Relaxed surfaces of YLuCo4 (P-3m1)

Miller indices refer to the conventional cell with roughly a = 5.0 Å, c = 8.2 Å. A slab's termination, or an adsorbate's site, needn't be the most stable one. Unless it was free, the lattice is the bulk crystal's, which may come from another functional.

A (0001) slab (32 Co, 8 Lu and 8 Y atoms, net moment 42.8 μB), relaxed in r2SCAN:
48
Lattice="4.984 0 0 0 8.6325 0 0 0 32.2685" pbc="T T F"
Co 0 0 8.148
Y 2.492 7.019 8.141
Y 0 3.003 8.191
Co 1.31 0.768 9.796
Co 3.674 0.768 9.796
Co 2.492 2.932 9.835
Co 1.257 5.013 9.843
Co 3.727 5.013 9.843
Co 0 7.077 9.784
Lu 0 2.9 11.347
Lu 2.492 7.195 11.335
Co 0 0.018 11.843
Co 2.492 4.324 11.952
Lu 2.492 1.449 12.421
Lu 0 5.769 12.453
Co 1.229 7.931 13.947
Co 3.755 7.931 13.947
Co 0 1.432 13.953
Co 1.254 3.608 13.982
Co 3.73 3.608 13.982
Co 2.492 5.748 13.972
Y 2.492 1.442 15.567
Y 0 5.753 15.59
Co 0 8.627 16.115
Co 2.492 4.322 16.153
Y 0 2.874 16.701
Y 2.492 7.196 16.678
Co 1.238 0.708 18.286
Co 3.746 0.708 18.286
Co 2.492 2.884 18.316
Co 1.263 5.018 18.322
Co 3.721 5.018 18.322
Co 0 7.2 18.296
Lu 0 2.868 19.848
Lu 2.492 7.18 19.815
Co 0 8.625 20.316
Co 2.492 4.299 20.425
Lu 2.492 1.416 20.921
Lu 0 5.753 20.933
Co 0 1.384 22.434
Co 1.235 7.936 22.426
Co 3.749 7.936 22.426
Co 1.182 3.548 22.472
Co 3.802 3.548 22.472
Co 2.492 5.872 22.484
Y 2.492 1.313 24.077
Co 2.492 4.317 24.121
Y 0 5.93 24.127

A (0001) slab (16 Co, 4 Lu and 4 Y atoms, net moment 21.2 μB), relaxed in r2SCAN with the first 10 atoms held:
24
Lattice="4.984 0 0 -2.492 4.3162 0 0 0 31.7063" pbc="T T F"
Lu 2.492 1.439 12.421
Co 0 1.425 13.972
Co -1.258 3.604 13.972
Co 1.258 3.604 13.972
Y 2.492 1.439 15.572
Co 0 0 16.134
Y 0 2.877 16.697
Co 1.234 0.712 18.297
Co 3.75 0.712 18.297
Co 2.492 2.892 18.297
Y 0 2.877 8.093
Co 0 0 8.18
Co 1.298 0.749 9.835
Co 3.686 0.749 9.835
Co 2.492 2.818 9.835
Lu 0 2.877 11.339
Co 0 0 11.888
Lu 0 2.877 19.835
Co 0 0 20.345
Lu 2.492 1.439 20.937
Co 0 1.435 22.467
Co -1.249 3.599 22.467
Co 1.249 3.599 22.467
Y 2.492 1.439 24.061

A (01-12) slab (32 Co, 8 Lu and 8 Y atoms, net moment 40.5 μB), relaxed in r2SCAN:
48
Lattice="4.984 0 0 0 12.1038 0 0 0 27.1479" pbc="T T F"
Lu 0 5.204 7.717
Y 2.492 10.382 8.052
Co 1.203 7.849 8.406
Co 3.781 7.849 8.406
Co 0 2.58 8.866
Co 2.492 5.981 9.039
Co 0 12.009 9.032
Y 2.492 1.51 9.245
Co 0 9.62 9.554
Co 1.304 4.087 10.053
Co 3.68 4.087 10.053
Lu 0 6.637 10.497
Lu 2.492 8.505 10.714
Co 1.287 11.099 10.977
Co 3.697 11.099 10.977
Y 0 1.59 11.385
Co 2.492 5.654 11.638
Co 2.492 3.024 12.002
Co 0 9.186 12.071
Co 2.492 0.551 12.549
Y 0 4.458 12.699
Co 1.226 7.196 13.086
Co 3.758 7.196 13.086
Lu 2.492 9.805 13.455
Lu 0 11.534 13.693
Co 1.266 2.039 14.062
Co 3.718 2.039 14.062
Y 2.492 4.777 14.449
Co 0 8.684 14.599
Co 2.492 0.049 15.077
Co 0 6.211 15.146
Co 0 3.581 15.51
Y 2.492 7.645 15.763
Co 1.205 10.24 16.171
Co 3.779 10.24 16.171
Lu 0 0.73 16.434
Lu 2.492 2.598 16.651
Co 1.188 5.148 17.095
Co 3.796 5.148 17.095
Co 2.492 11.719 17.594
Y 0 7.725 17.903
Co 0 3.254 18.109
Co 2.492 9.33 18.116
Co 2.492 6.656 18.282
Co 1.289 1.386 18.742
Co 3.695 1.386 18.742
Y 0 10.957 19.096
Lu 2.492 4.031 19.431

A (10-12) slab (32 Co, 8 Lu and 8 Y atoms, net moment 40.2 μB), relaxed in r2SCAN:
48
Lattice="4.984 0 0 0 12.1038 0 0 0 27.1955" pbc="T T F"
Y 0 3.827 7.61
Lu 2.492 10.517 8.208
Co 1.23 1.058 8.353
Co 3.754 1.058 8.353
Co 0 6.448 8.902
Co 2.492 3.004 8.993
Co 0 8.916 9.041
Lu 2.492 7.437 9.436
Co 0 11.373 9.498
Co 1.31 4.903 10.073
Co 3.674 4.903 10.073
Y 0 2.353 10.465
Y 2.492 0.42 10.718
Co 1.257 9.863 10.957
Co 3.727 9.863 10.957
Lu 0 7.257 11.419
Co 2.492 3.347 11.698
Co 2.492 5.862 12.047
Co 0 11.871 12.086
Co 2.492 8.316 12.501
Lu 0 4.466 12.733
Co 1.212 1.797 13.146
Co 3.772 1.797 13.146
Y 2.492 11.258 13.513
Y 0 9.452 13.682
Co 1.28 6.809 14.049
Co 3.704 6.809 14.049
Lu 2.492 4.14 14.462
Co 0 0.29 14.695
Co 0 2.744 15.149
Co 2.492 8.839 15.109
Co 0 5.259 15.497
Lu 2.492 1.35 15.777
Co 1.235 10.847 16.238
Co 3.749 10.847 16.238
Y 0 8.187 16.478
Y 2.492 6.253 16.73
Co 1.182 3.703 17.123
Co 3.802 3.703 17.123
Co 2.492 9.337 17.698
Lu 0 1.17 17.759
Co 0 5.602 18.202
Co 2.492 11.794 18.155
Co 2.492 2.158 18.294
Co 1.262 7.548 18.842
Co 3.722 7.548 18.842
Lu 0 10.193 18.988
Y 2.492 4.779 19.586
